Relaxed structures: Pnnm FeSe2(101) on P21/c As2Se3(010)

3 cells of FeSe2(101) on 2 of As2Se3(010), with [1-1-1] along [100]; the film is strained by +4.4% and −2.6% in the plane and +0.0% along its normal. The learned potential PET-MAD placed the film on the substrate, for up to three pairs of terminations. DFT then relaxed up to 6 Å on each side of the interface, with the rest of the substrate held and the rest of the film rigid, and the same atoms of each slab alone.

The strained slab of Pnnm FeSe2(101) alone (48 Fe and 96 Se atoms), relaxed in r2SCAN+rVV10:
144
Lattice="-8.6126 0 0 -4.197 -12.1222 0 0 0 34.56" pbc="T T F"
Se -11.513 -10.487 6.727
Se -7.243 -6.446 6.727
Se -2.973 -2.406 6.727
Se -6.038 -9.388 6.767
Se -10.381 -5.347 6.767
Se -6.111 -1.306 6.767
Fe -3.904 -8.58 7.45
Fe -8.069 -8.471 7.453
Fe -8.247 -4.539 7.45
Fe -3.799 -4.43 7.453
Fe -3.977 -0.499 7.45
Fe -8.141 -0.389 7.453
Se -5.971 -11.623 7.818
Se -9.15 -10.529 7.822
Se -10.313 -7.582 7.818
Se -4.88 -6.488 7.822
Se -6.044 -3.541 7.818
Se -9.223 -2.447 7.822
Se -11.819 -12.078 9.577
Se -4.371 -9.124 9.562
Se -7.549 -8.037 9.577
Se -8.713 -5.083 9.562
Se -3.279 -3.997 9.577
Se -4.444 -1.043 9.562
Fe -9.638 -11.18 10.143
Fe -5.323 -11.18 10.142
Fe -9.666 -7.139 10.142
Fe -5.369 -7.14 10.143
Fe -5.396 -3.098 10.142
Fe -1.099 -3.099 10.143
Se -7.478 -10.254 10.741
Se -3.208 -6.213 10.741
Se -7.551 -2.172 10.741
Se -10.671 -9.171 10.753
Se -6.401 -5.13 10.753
Se -2.131 -1.089 10.753
Se -10.185 -11.744 12.373
Se -4.777 -10.681 12.387
Se -5.915 -7.703 12.373
Se -9.119 -6.64 12.387
Se -1.645 -3.663 12.373
Se -4.849 -2.599 12.387
Fe -11.218 -9.743 12.992
Fe -6.912 -9.743 12.993
Fe -6.948 -5.702 12.992
Fe -2.643 -5.703 12.993
Fe -6.985 -1.662 12.993
Fe -2.679 -1.661 12.992
Se -7.912 -11.782 13.609
Se -9.051 -8.805 13.598
Se -3.642 -7.742 13.609
Se -4.781 -4.764 13.598
Se -7.984 -3.701 13.609
Se -0.511 -0.723 13.598
Se -11.745 -10.293 15.231
Se -6.337 -9.229 15.245
Se -7.475 -6.252 15.231
Se -2.067 -5.188 15.245
Se -3.205 -2.211 15.231
Se -6.409 -1.148 15.245
Fe -4.166 -8.291 15.85
Fe -8.508 -4.25 15.85
Fe -4.239 -0.21 15.85
Fe -8.472 -8.292 15.851
Fe -4.202 -4.251 15.851
Fe -8.545 -0.21 15.851
Se -6.268 -11.394 16.456
Se -9.472 -10.331 16.467
Se -10.611 -7.353 16.456
Se -5.202 -6.29 16.467
Se -6.341 -3.312 16.456
Se -0.932 -2.249 16.467
Se -12.166 -11.818 18.103
Se -4.692 -8.841 18.089
Se -7.896 -7.778 18.103
Se -9.035 -4.8 18.089
Se -3.627 -3.737 18.103
Se -4.765 -0.76 18.089
Fe -9.995 -10.881 18.708
Fe -5.689 -10.881 18.709
Fe -10.032 -6.84 18.709
Fe -5.726 -6.84 18.708
Fe -5.762 -2.8 18.709
Fe -1.456 -2.799 18.708
Se -7.828 -9.942 19.314
Se -11.031 -8.879 19.325
Se -3.558 -5.902 19.314
Se -6.762 -4.839 19.325
Se -7.901 -1.861 19.314
Se -2.492 -0.798 19.325
Se -10.522 -11.43 20.947
Se -6.252 -7.39 20.947
Se -1.982 -3.349 20.947
Se -5.114 -10.367 20.961
Se -9.456 -6.326 20.961
Se -5.187 -2.285 20.961
Fe -11.555 -9.429 21.566
Fe -7.25 -9.43 21.567
Fe -7.286 -5.388 21.566
Fe -2.98 -5.389 21.567
Fe -7.322 -1.348 21.567
Fe -3.016 -1.348 21.566
Se -8.249 -11.469 22.183
Se -9.388 -8.491 22.172
Se -3.979 -7.428 22.183
Se -5.118 -4.45 22.172
Se -8.322 -3.387 22.183
Se -0.848 -0.409 22.172
Se -3.498 -9.996 23.799
Se -6.684 -8.915 23.812
Se -7.841 -5.955 23.799
Se -2.414 -4.875 23.812
Se -3.571 -1.915 23.799
Se -6.757 -0.834 23.812
Fe -8.798 -12.033 24.424
Fe -4.491 -12.034 24.422
Fe -8.834 -7.993 24.422
Fe -4.529 -7.992 24.424
Fe -8.871 -3.951 24.424
Fe -4.564 -3.953 24.422
Se -6.63 -11.113 24.976
Se -9.81 -10.035 24.979
Se -10.973 -7.073 24.976
Se -5.541 -5.994 24.979
Se -6.703 -3.032 24.976
Se -1.271 -1.953 24.979
Se -12.457 -11.595 26.732
Se -5.011 -8.639 26.734
Se -8.187 -7.554 26.732
Se -9.353 -4.599 26.734
Se -3.917 -3.514 26.732
Se -5.083 -0.558 26.734
Fe -6.091 -10.702 27.105
Fe -10.246 -10.584 27.096
Fe -10.434 -6.661 27.105
Fe -5.977 -6.543 27.096
Fe -6.164 -2.621 27.105
Fe -1.707 -2.502 27.096
Se -8.143 -9.744 27.808
Se -11.292 -8.668 27.832
Se -3.873 -5.703 27.808
Se -7.022 -4.627 27.832
Se -8.216 -1.662 27.808
Se -2.752 -0.586 27.832
